Relaxed structures: Si0.15625Ge0.84375/Si0.8125Ge0.1875 on Si0.75Ge0.25(001)

Each layer is strained to the substrate's lattice, and an alloy is one quasirandom cell.

A superlattice of the two layers (Ge49Si47), relaxed in r2SCAN:
96
Lattice="7.7584 0 0 0 7.7584 0 0 0 33.477" pbc="T T T"
Ge 3.884 0 0.704
Si 7.75 0.007 0.711
Ge 0.005 3.87 0.709
Ge 3.872 3.877 0.703
Ge 1.911 0.001 2.119
Ge 5.845 0.034 2.144
Ge 5.818 3.844 2.156
Ge 1.938 3.878 2.154
Ge 1.953 1.932 3.586
Si 5.805 1.936 3.584
Ge 1.925 5.826 3.57
Ge 5.832 5.82 3.557
Si 3.904 1.935 4.956
Ge 7.73 1.939 5.008
Ge 3.882 5.823 4.979
Ge 7.754 5.819 5.033
Ge 3.885 0.032 6.385
Si 7.753 0.005 6.408
Ge 3.884 3.848 6.385
Si 7.754 3.874 6.407
Ge 1.916 0.008 7.808
Ge 5.843 0.004 7.814
Ge 1.911 3.872 7.812
Ge 5.848 3.875 7.819
Ge 1.926 1.937 9.264
Ge 5.832 1.936 9.264
Ge 1.93 5.822 9.259
Ge 5.828 5.823 9.259
Ge 3.88 1.94 10.683
Ge 7.757 1.913 10.726
Ge 3.883 5.819 10.691
Ge 7.753 5.846 10.733
Ge 3.881 0.005 12.13
Si 7.754 0.009 12.146
Ge 3.888 3.875 12.131
Ge 7.749 3.871 12.148
Ge 1.916 0.008 13.549
Ge 5.84 0.032 13.566
Ge 5.813 3.848 13.605
Ge 1.945 3.873 13.563
Ge 1.962 1.94 15.015
Si 5.798 1.927 15.016
Ge 1.936 5.819 14.984
Ge 5.823 5.832 14.996
Si 3.904 1.933 16.41
Ge 7.732 1.94 16.421
Ge 0.007 5.82 16.441
Ge 3.873 5.827 16.428
Si 0.027 0.005 17.818
Si 3.854 0.029 17.792
Si 3.904 3.853 17.778
Si 7.736 3.876 17.817
Si 1.948 0.012 19.179
Ge 1.95 3.868 19.172
Si 5.81 3.897 19.156
Ge 5.813 7.74 19.159
Si 1.95 5.841 20.54
Si 5.809 5.795 20.54
Si 1.945 1.917 20.565
Ge 5.815 1.966 20.564
Si 0.025 1.94 21.919
Si 3.855 1.939 21.936
Si 3.883 5.818 21.899
Si 7.756 5.818 21.873
Si 0.005 3.89 23.241
Si 7.756 7.747 23.24
Si 3.876 3.888 23.264
Si 3.884 7.749 23.264
Si 1.931 3.909 24.589
Si 5.829 3.881 24.605
Si 1.931 7.729 24.59
Si 5.829 7.756 24.606
Ge 1.913 1.944 25.951
Si 5.846 1.937 25.953
Si 1.914 5.814 25.952
Si 5.844 5.821 25.953
Si 7.734 1.94 27.35
Si 0.003 5.819 27.321
Ge 3.876 5.817 27.324
Ge 3.906 1.942 27.355
Si 3.902 3.89 28.733
Si 7.735 3.889 28.68
Si 0.023 7.75 28.678
Si 3.855 7.748 28.722
Ge 1.925 3.883 30.083
Si 5.833 3.911 30.067
Ge 5.827 7.724 30.057
Si 1.929 7.753 30.072
Si 1.93 1.91 31.447
Ge 5.826 1.96 31.449
Si 1.928 5.847 31.464
Si 5.83 5.798 31.464
Si 0.024 1.913 32.82
Si 3.853 1.937 32.795
Si 3.882 5.819 32.787
Si 7.754 5.844 32.825
